Relaxed point defects in Cd3AsCl3 (Pnma)

Each is one defect in a periodic cell, named by the atoms that it adds and removes. Nearby atoms may have rearranged, and its site needn't be the most stable one. Unless it was free, the lattice is the bulk crystal's, which may come from another functional.

One Cl vacancy (As8Cd24Cl23, charge +1), relaxed in r2SCAN+rVV10:
55
Lattice="0 8.0536 -7.0434 0 8.0536 7.0434 13.1871 0 0" pbc="T T T"
Cl 8.758 8.213 -5.615
Cl 12.038 9.944 -5.045
As 5.461 6.107 -4.617
Cd 9.976 10.058 -3.561
Cd 12.019 6.103 -3.456
Cd 6.546 8.09 -3.483
Cd 6.593 12.093 -3.496
Cd 3.28 5.67 -3.394
Cd 0.513 10.82 -3.296
As 7.693 10.086 -2.454
Cl 11.281 12.09 -2.305
Cl 1.136 6.125 -2.175
Cl 11.016 4.175 -2.081
Cl 10.948 7.961 -2.088
Cl 7.725 6.037 -1.472
Cl 4.364 12.239 -1.47
Cl 4.391 4.204 -1.395
Cl 4.413 7.898 -1.446
Cl 7.747 14.066 -1.406
As 1.118 1.955 -0.996
As 1.141 10.055 -0.994
Cd 3.511 2.001 -0.187
Cd 13.163 8.017 -0.097
Cd 3.529 10.062 -0.148
Cd 5.465 14.085 -0.092
Cd 7.664 2.049 0.043
Cd 13.152 3.991 -0.031
Cd 5.564 6.114 -0.023
Cd 9.713 6.047 0.076
Cd 7.764 10.045 0.055
Cd 9.726 14.137 0.154
Cd 0.029 11.939 0.269
As 12.077 6.028 0.999
As 12.101 14.046 1.076
Cl 5.417 2.023 1.432
Cl 8.796 3.879 1.433
Cl 5.51 10.093 1.409
Cl 8.796 8.173 1.456
Cl 8.851 11.921 1.453
Cl 2.22 8.144 2.001
Cl 2.088 3.888 2.117
Cl 12.078 9.964 2.19
Cl 2.228 11.809 2.181
As 5.512 6.044 2.478
Cd 3.132 6.031 3.366
Cd 6.692 12.142 3.387
Cd 12.081 6.181 3.505
Cd 6.606 8.074 3.506
Cd 1.161 9.876 3.526
Cd 10.027 10.097 3.654
As 7.656 10.111 4.568
Cl 1.117 6.068 4.909
Cl 10.956 7.886 5.024
Cl 4.405 7.915 5.561
Cd 13.124 7.96 6.922

One Cl vacancy (As8Cd24Cl23, charge -1), relaxed in r2SCAN+rVV10:
55
Lattice="0 8.0536 -7.0434 0 8.0536 7.0434 13.1871 0 0" pbc="T T T"
Cd 0.031 8.016 -6.883
Cl 8.805 8.19 -5.668
Cl 12.113 10.031 -4.896
As 5.178 6.092 -4.543
Cd 2.826 7.161 -4.02
Cd 1.414 9.461 -3.816
Cd 6.568 7.983 -3.56
Cd 6.288 4.044 -3.514
Cd 6.635 12.062 -3.505
Cd 12.167 5.946 -3.396
Cd 10.07 10.034 -3.446
As 7.705 10.001 -2.496
Cl 1.181 5.893 -2.097
Cl 10.938 7.824 -2.106
Cl 10.899 12.275 -2.094
Cl 10.96 4.124 -2.018
Cl 4.412 4.18 -1.362
Cl 7.708 6.031 -1.432
Cl 4.427 7.98 -1.373
Cl 4.4 12.255 -1.414
Cl 7.707 14.102 -1.408
As 1.072 10.059 -1.261
As 1.095 1.958 -0.964
Cd 3.48 2.092 -0.079
Cd 0.115 8.052 -0.051
Cd 7.728 2.035 0.008
Cd 9.805 6.04 0.014
Cd 5.482 6.102 -0.029
Cd 3.295 10.134 0.016
Cd 7.715 10.06 0.029
Cd 0.072 11.999 0.014
Cd 5.498 14.124 -0.002
Cd 9.811 14.09 0.039
Cd 0.086 4.031 0.115
As 12.135 6.085 1.071
As 12.135 14.001 1.114
Cl 5.497 1.994 1.436
Cl 8.833 3.883 1.403
Cl 8.808 8.19 1.422
Cl 5.466 10.091 1.394
Cl 8.759 11.962 1.405
Cl 2.231 3.758 2.149
Cl 2.235 8.132 2.146
Cl 2.24 11.816 2.075
Cl 12.085 10.035 2.193
As 5.514 6.023 2.493
Cd 3.156 5.9 3.473
Cd 1.181 10.034 3.54
Cd 12.048 6.081 3.593
Cd 6.543 8.071 3.56
Cd 9.974 10.103 3.572
As 7.612 10.151 4.529
Cl 1.108 6.036 4.958
Cl 10.938 7.931 5.023
Cl 4.403 7.948 5.614

One Cl vacancy (As8Cd24Cl23, atomic moments summing to 0.5 μB), relaxed in r2SCAN+rVV10:
55
Lattice="0 8.0536 -7.0434 0 8.0536 7.0434 13.1871 0 0" pbc="T T T"
Cl 8.835 8.2 -5.64
Cl 12.192 9.946 -4.867
As 5.231 6.152 -4.558
Cd 1.42 9.631 -3.669
Cd 6.682 8.016 -3.611
Cd 6.28 4.058 -3.497
Cd 12.089 6.017 -3.459
Cd 3.019 7.09 -3.544
Cd 10.105 10.031 -3.452
As 7.736 10.033 -2.493
Cl 10.986 4.148 -2.072
Cl 1.14 5.962 -2.137
Cl 10.942 7.841 -2.066
Cl 10.925 12.225 -2.063
Cl 7.699 6.024 -1.461
Cl 4.346 4.22 -1.417
Cl 4.372 12.249 -1.41
Cl 7.676 14.115 -1.376
Cl 4.411 7.974 -1.321
As 1.108 9.969 -1.13
As 1.106 1.958 -1.015
Cd 3.494 2.096 -0.143
Cd 7.744 2.022 0.004
Cd 5.512 6.041 -0.027
Cd 9.769 6.047 0.01
Cd 0.109 7.957 0.027
Cd 7.737 10.063 0.03
Cd 0.014 11.995 -0.048
Cd 5.413 14.154 -0.035
Cd 0 3.934 0.124
Cd 3.337 10.225 0.102
Cd 9.758 14.049 0.081
As 12.091 5.997 1.078
As 12.129 14.02 1.058
Cl 5.491 1.991 1.397
Cl 8.849 3.867 1.407
Cl 8.821 8.192 1.416
Cl 5.5 10.094 1.423
Cl 8.717 11.981 1.45
Cl 2.275 3.709 2.131
Cl 12.077 10.041 2.127
Cl 2.26 11.873 2.056
Cl 2.215 8.129 2.154
As 5.52 6.024 2.49
Cd 6.673 4.019 3.508
Cd 3.159 5.925 3.46
Cd 6.567 8.074 3.544
Cd 1.165 10.088 3.488
Cd 9.973 10.149 3.532
Cd 12.016 6.033 3.592
As 7.62 10.156 4.528
Cl 1.093 5.964 4.936
Cl 10.942 7.936 4.972
Cl 4.355 7.945 5.554
Cd 13.087 7.986 6.925
